Relaxed structures from a DFT study of CH3CH2C(O)CHCHC adsorbed on Rh(211)

They can include metastable forms and reference structures, such as a clean host or a free molecule. Learned potentials proposed many of the starting structures, and made any amorphous part.

A slab (C6H7ORh72), relaxed in rev-vdW-DF2 with the first 36 atoms held:
86
Lattice="10.4379 0 0 -2.0876 10.227 0 0 0 27.5" pbc="T T F"
Rh 9.394 0.852 6
Rh 7.307 2.557 6
Rh 5.219 4.261 6
Rh 3.131 5.966 6
Rh 1.044 7.67 6
Rh -1.044 9.375 6
Rh 3.479 0 6.778
Rh 1.392 1.704 6.778
Rh -0.696 3.409 6.778
Rh 7.654 5.114 6.778
Rh 5.567 6.818 6.778
Rh 3.479 8.523 6.778
Rh 5.915 0.852 7.556
Rh 3.827 2.557 7.556
Rh 1.74 4.261 7.556
Rh -0.348 5.966 7.556
Rh 8.002 7.67 7.556
Rh 5.915 9.375 7.556
Rh 0 0 8.334
Rh 8.35 1.704 8.334
Rh 6.263 3.409 8.334
Rh 4.175 5.114 8.334
Rh 2.088 6.818 8.334
Rh 0 8.523 8.334
Rh 2.436 0.852 9.112
Rh 0.348 2.557 9.112
Rh 8.698 4.261 9.112
Rh 6.611 5.966 9.112
Rh 4.523 7.67 9.112
Rh 2.436 9.375 9.112
Rh 6.959 0 9.89
Rh 4.871 1.704 9.89
Rh 2.783 3.409 9.89
Rh 0.696 5.114 9.89
Rh -1.392 6.818 9.89
Rh 6.959 8.523 9.89
Rh 9.392 0.853 10.638
Rh 5.213 4.242 10.64
Rh 3.124 5.952 10.647
Rh 1.017 7.663 10.634
Rh 7.294 2.543 10.653
Rh -1.061 9.364 10.652
Rh 1.376 1.687 11.402
Rh 9.725 3.39 11.399
Rh 7.641 5.09 11.4
Rh 5.546 6.796 11.409
Rh 3.468 8.503 11.401
Rh 1.37 10.203 11.396
Rh 5.91 0.856 12.178
Rh 3.823 2.574 12.188
Rh 1.731 4.244 12.183
Rh -0.321 5.951 12.218
Rh 8.004 7.668 12.182
Rh 5.92 9.384 12.166
Rh 8.342 1.707 13.034
Rh 6.246 3.417 13.028
Rh 2.06 6.84 13.018
Rh 0.001 8.521 13.025
Rh 8.34 10.224 13.034
Rh 4.171 5.092 13.131
Rh 2.418 0.818 13.695
Rh 0.311 2.525 13.689
Rh 8.686 4.259 13.69
Rh 6.644 5.951 13.71
Rh 2.417 9.406 13.707
Rh 4.51 7.671 13.82
Rh 4.834 1.663 14.418
Rh 9.003 6.796 14.422
Rh 6.923 8.479 14.41
Rh 4.833 10.189 14.412
Rh 2.739 3.29 14.463
Rh 0.694 5.092 14.544
C 3.295 6.264 14.502
C 2.51 5.787 15.604
C 2.884 4.474 16.224
H 2.055 6.548 16.263
O 0.572 4.153 16.451
H 3.892 4.344 16.632
C 1.765 3.772 16.783
H 3.682 1.685 17.076
H 1.163 1.872 17.471
C 1.868 2.658 17.789
C 3.262 2.082 18.017
H 3.96 2.834 18.412
H 3.219 1.254 18.737
H 1.456 3.058 18.734

A slab (C6H7ORh72), relaxed in rev-vdW-DF2 with the first 36 atoms held:
86
Lattice="10.4379 0 0 -2.0876 10.227 0 0 0 27.5" pbc="T T F"
Rh 9.394 0.852 6
Rh 7.307 2.557 6
Rh 5.219 4.261 6
Rh 3.131 5.966 6
Rh 1.044 7.67 6
Rh -1.044 9.375 6
Rh 3.479 0 6.778
Rh 1.392 1.704 6.778
Rh -0.696 3.409 6.778
Rh 7.654 5.114 6.778
Rh 5.567 6.818 6.778
Rh 3.479 8.523 6.778
Rh 5.915 0.852 7.556
Rh 3.827 2.557 7.556
Rh 1.74 4.261 7.556
Rh -0.348 5.966 7.556
Rh 8.002 7.67 7.556
Rh 5.915 9.375 7.556
Rh 0 0 8.334
Rh 8.35 1.704 8.334
Rh 6.263 3.409 8.334
Rh 4.175 5.114 8.334
Rh 2.088 6.818 8.334
Rh 0 8.523 8.334
Rh 2.436 0.852 9.112
Rh 0.348 2.557 9.112
Rh 8.698 4.261 9.112
Rh 6.611 5.966 9.112
Rh 4.523 7.67 9.112
Rh 2.436 9.375 9.112
Rh 6.959 0 9.89
Rh 4.871 1.704 9.89
Rh 2.783 3.409 9.89
Rh 0.696 5.114 9.89
Rh -1.392 6.818 9.89
Rh 6.959 8.523 9.89
Rh 9.394 0.845 10.644
Rh 7.303 2.549 10.646
Rh 5.205 4.249 10.653
Rh 3.121 5.954 10.658
Rh 1.034 7.657 10.654
Rh -1.049 9.362 10.661
Rh 1.388 1.681 11.395
Rh 9.731 3.395 11.39
Rh 7.631 5.095 11.392
Rh 5.539 6.806 11.415
Rh 3.46 8.507 11.42
Rh 1.394 10.183 11.443
Rh 5.917 0.844 12.176
Rh 3.843 2.544 12.196
Rh 1.74 4.253 12.173
Rh -0.358 5.966 12.177
Rh 7.984 7.681 12.185
Rh 5.91 9.402 12.205
Rh 10.429 0.011 13.027
Rh 8.379 1.714 13.005
Rh 6.274 3.401 13.017
Rh 4.184 5.089 13.038
Rh 2.06 6.796 13.018
Rh -0.022 8.517 13.036
Rh 2.409 0.861 13.682
Rh 0.342 2.56 13.702
Rh 8.701 4.25 13.695
Rh 6.622 5.927 13.683
Rh 4.483 7.613 13.693
Rh 2.356 9.311 13.897
Rh 4.828 1.724 14.437
Rh 2.743 3.39 14.415
Rh 0.659 5.073 14.416
Rh 9.009 6.769 14.428
Rh 6.951 0.145 14.533
Rh 7.006 8.477 14.512
C 5.247 8.633 15.326
C 4.168 7.852 15.835
C 2.817 8.397 15.922
H -0.189 8.703 16.013
O 5.482 0.534 16.084
C 2.463 9.77 16.106
H 2.045 7.672 16.194
H 4.356 6.898 16.34
H 2.872 0.836 16.389
C 1.203 10.154 16.862
C 0.121 9.09 17.001
H -0.771 9.526 17.473
H 0.448 8.243 17.621
H 3.64 0.247 17.862

A slab (C6H7ORh72), relaxed in rev-vdW-DF2 with the first 36 atoms held:
86
Lattice="10.4379 0 0 -2.0876 10.227 0 0 0 27.5" pbc="T T F"
Rh 9.394 0.852 6
Rh 7.307 2.557 6
Rh 5.219 4.261 6
Rh 3.131 5.966 6
Rh 1.044 7.67 6
Rh -1.044 9.375 6
Rh 3.479 0 6.778
Rh 1.392 1.704 6.778
Rh -0.696 3.409 6.778
Rh 7.654 5.114 6.778
Rh 5.567 6.818 6.778
Rh 3.479 8.523 6.778
Rh 5.915 0.852 7.556
Rh 3.827 2.557 7.556
Rh 1.74 4.261 7.556
Rh -0.348 5.966 7.556
Rh 8.002 7.67 7.556
Rh 5.915 9.375 7.556
Rh 0 0 8.334
Rh 8.35 1.704 8.334
Rh 6.263 3.409 8.334
Rh 4.175 5.114 8.334
Rh 2.088 6.818 8.334
Rh 0 8.523 8.334
Rh 2.436 0.852 9.112
Rh 0.348 2.557 9.112
Rh 8.698 4.261 9.112
Rh 6.611 5.966 9.112
Rh 4.523 7.67 9.112
Rh 2.436 9.375 9.112
Rh 6.959 0 9.89
Rh 4.871 1.704 9.89
Rh 2.783 3.409 9.89
Rh 0.696 5.114 9.89
Rh -1.392 6.818 9.89
Rh 6.959 8.523 9.89
Rh 9.393 0.846 10.646
Rh 7.304 2.54 10.647
Rh 5.221 4.244 10.613
Rh 3.116 5.962 10.616
Rh 1.024 7.657 10.647
Rh -1.056 9.363 10.658
Rh 1.372 1.678 11.406
Rh 9.723 3.388 11.414
Rh 7.623 5.098 11.44
Rh 5.552 6.794 11.414
Rh 3.458 8.496 11.415
Rh 1.372 10.202 11.401
Rh 5.909 0.859 12.19
Rh 3.824 2.549 12.171
Rh 1.733 4.233 12.171
Rh -0.346 5.967 12.19
Rh 7.98 7.642 12.201
Rh 5.907 9.361 12.173
Rh 4.162 5.117 12.911
Rh 8.361 1.703 13.036
Rh 6.265 3.397 12.978
Rh 2.087 6.828 13.047
Rh -0.004 8.512 13.043
Rh 8.348 10.226 13.057
Rh 2.413 0.832 13.694
Rh 0.371 2.558 13.717
Rh 8.7 4.256 13.707
Rh 2.422 9.416 13.706
Rh 4.503 7.656 13.78
Rh 6.529 5.909 13.896
Rh 4.88 1.7 14.443
Rh 9.008 6.755 14.43
Rh 6.939 8.511 14.421
Rh 4.848 10.192 14.412
Rh 2.83 3.521 14.49
Rh 0.724 5.128 14.452
C 2.875 5.592 14.563
C 3.841 6.334 15.379
O 4.544 3.409 15.829
C 5.152 5.751 15.767
H 7.602 2.492 15.887
C 5.382 4.369 16.08
H 3.433 7.067 16.096
H 5.74 6.413 16.415
H 7.323 4.812 16.844
C 7.146 2.647 16.88
H 6.387 1.867 17.04
C 6.548 4.044 16.992
H 7.934 2.513 17.635
H 6.152 4.187 18.017

A slab (C6H7ORh72), relaxed in rev-vdW-DF2 with the first 36 atoms held:
86
Lattice="10.4379 0 0 -2.0876 10.227 0 0 0 27.5" pbc="T T F"
Rh 9.394 0.852 6
Rh 7.307 2.557 6
Rh 5.219 4.261 6
Rh 3.131 5.966 6
Rh 1.044 7.67 6
Rh -1.044 9.375 6
Rh 3.479 0 6.778
Rh 1.392 1.704 6.778
Rh -0.696 3.409 6.778
Rh 7.654 5.114 6.778
Rh 5.567 6.818 6.778
Rh 3.479 8.523 6.778
Rh 5.915 0.852 7.556
Rh 3.827 2.557 7.556
Rh 1.74 4.261 7.556
Rh -0.348 5.966 7.556
Rh 8.002 7.67 7.556
Rh 5.915 9.375 7.556
Rh 0 0 8.334
Rh 8.35 1.704 8.334
Rh 6.263 3.409 8.334
Rh 4.175 5.114 8.334
Rh 2.088 6.818 8.334
Rh 0 8.523 8.334
Rh 2.436 0.852 9.112
Rh 0.348 2.557 9.112
Rh 8.698 4.261 9.112
Rh 6.611 5.966 9.112
Rh 4.523 7.67 9.112
Rh 2.436 9.375 9.112
Rh 6.959 0 9.89
Rh 4.871 1.704 9.89
Rh 2.783 3.409 9.89
Rh 0.696 5.114 9.89
Rh -1.392 6.818 9.89
Rh 6.959 8.523 9.89
Rh 9.377 0.847 10.647
Rh 7.3 2.554 10.647
Rh 3.123 5.945 10.647
Rh 1.044 7.654 10.616
Rh -1.061 9.374 10.613
Rh 5.209 4.247 10.657
Rh 1.383 1.672 11.44
Rh 9.724 3.385 11.414
Rh 7.632 5.088 11.406
Rh 5.546 6.795 11.401
Rh 3.457 8.498 11.417
Rh 1.373 10.206 11.413
Rh 5.903 0.843 12.175
Rh 3.806 2.53 12.202
Rh 1.741 4.264 12.189
Rh -0.373 5.952 12.169
Rh 7.996 7.665 12.169
Rh 5.921 9.37 12.19
Rh 0.006 8.51 12.91
Rh 10.424 -0.001 12.971
Rh 8.347 1.714 13.043
Rh 4.166 5.111 13.041
Rh 6.263 3.407 13.055
Rh 2.095 6.822 13.051
Rh 0.341 2.56 13.705
Rh 8.694 4.285 13.717
Rh 6.594 5.94 13.693
Rh 4.566 7.667 13.706
Rh 2.424 9.354 13.79
Rh 2.403 0.768 13.875
Rh 4.867 1.685 14.423
Rh 2.73 3.363 14.428
Rh 6.943 8.536 14.447
Rh 4.848 10.195 14.416
Rh 0.704 5.141 14.451
Rh -1.287 6.878 14.486
C 0.73 7.352 14.566
C 1.252 8.444 15.395
O 8.681 8.542 15.769
C 0.411 9.602 15.788
C -0.999 9.582 16.003
H 10.022 0.861 16.064
H 2.055 8.194 16.108
H 3.012 0.103 16.426
C 0.406 0.5 16.71
H 1.117 1.332 16.819
H 7.453 9.489 17.948
C 10.276 0.069 18.069
H 9.776 0.92 18.552
H -1.453 9.94 18.739

A slab (C6H7ORh72), relaxed in rev-vdW-DF2 with the first 36 atoms held:
86
Lattice="10.4379 0 0 -2.0876 10.227 0 0 0 27.5" pbc="T T F"
Rh 9.394 0.852 6
Rh 7.307 2.557 6
Rh 5.219 4.261 6
Rh 3.131 5.966 6
Rh 1.044 7.67 6
Rh -1.044 9.375 6
Rh 3.479 0 6.778
Rh 1.392 1.704 6.778
Rh -0.696 3.409 6.778
Rh 7.654 5.114 6.778
Rh 5.567 6.818 6.778
Rh 3.479 8.523 6.778
Rh 5.915 0.852 7.556
Rh 3.827 2.557 7.556
Rh 1.74 4.261 7.556
Rh -0.348 5.966 7.556
Rh 8.002 7.67 7.556
Rh 5.915 9.375 7.556
Rh 0 0 8.334
Rh 8.35 1.704 8.334
Rh 6.263 3.409 8.334
Rh 4.175 5.114 8.334
Rh 2.088 6.818 8.334
Rh 0 8.523 8.334
Rh 2.436 0.852 9.112
Rh 0.348 2.557 9.112
Rh 8.698 4.261 9.112
Rh 6.611 5.966 9.112
Rh 4.523 7.67 9.112
Rh 2.436 9.375 9.112
Rh 6.959 0 9.89
Rh 4.871 1.704 9.89
Rh 2.783 3.409 9.89
Rh 0.696 5.114 9.89
Rh -1.392 6.818 9.89
Rh 6.959 8.523 9.89
Rh 7.304 2.529 10.634
Rh 5.207 4.251 10.648
Rh 3.114 5.956 10.641
Rh -1.043 9.373 10.638
Rh 9.387 0.833 10.652
Rh 1.033 7.655 10.653
Rh 1.377 1.686 11.402
Rh 9.723 3.383 11.396
Rh 7.637 5.098 11.401
Rh 5.549 6.793 11.409
Rh 3.459 8.505 11.4
Rh 1.377 10.207 11.399
Rh 5.896 0.875 12.216
Rh 3.812 2.545 12.184
Rh 1.758 4.26 12.189
Rh -0.343 5.962 12.177
Rh 8.011 7.677 12.166
Rh 5.912 9.375 12.182
Rh 8.349 1.706 13.025
Rh 6.29 3.387 13.016
Rh 2.098 6.803 13.028
Rh 0.004 8.515 13.034
Rh 8.35 10.216 13.034
Rh 4.154 5.104 13.133
Rh 2.412 0.811 13.689
Rh 0.319 2.533 13.696
Rh 8.733 4.25 13.706
Rh 4.502 7.699 13.71
Rh 2.435 9.362 13.689
Rh 6.614 5.952 13.82
Rh 0.663 5.069 14.416
Rh 9.017 6.772 14.411
Rh 6.923 8.478 14.41
Rh 4.859 10.18 14.421
Rh 4.852 1.697 14.541
Rh 2.674 3.342 14.469
C 5.477 4.481 14.502
C 5.172 3.614 15.603
C 3.813 3.705 16.23
H 6.013 3.323 16.259
O 3.968 1.374 16.455
H 3.478 4.657 16.659
C 3.365 2.465 16.795
H 1.604 1.555 17.556
C 2.287 2.373 17.837
H 1.709 3.309 17.847
H 3.462 1.152 19.208
C 2.897 2.093 19.22
H 3.578 2.901 19.523
H 2.104 2.013 19.976
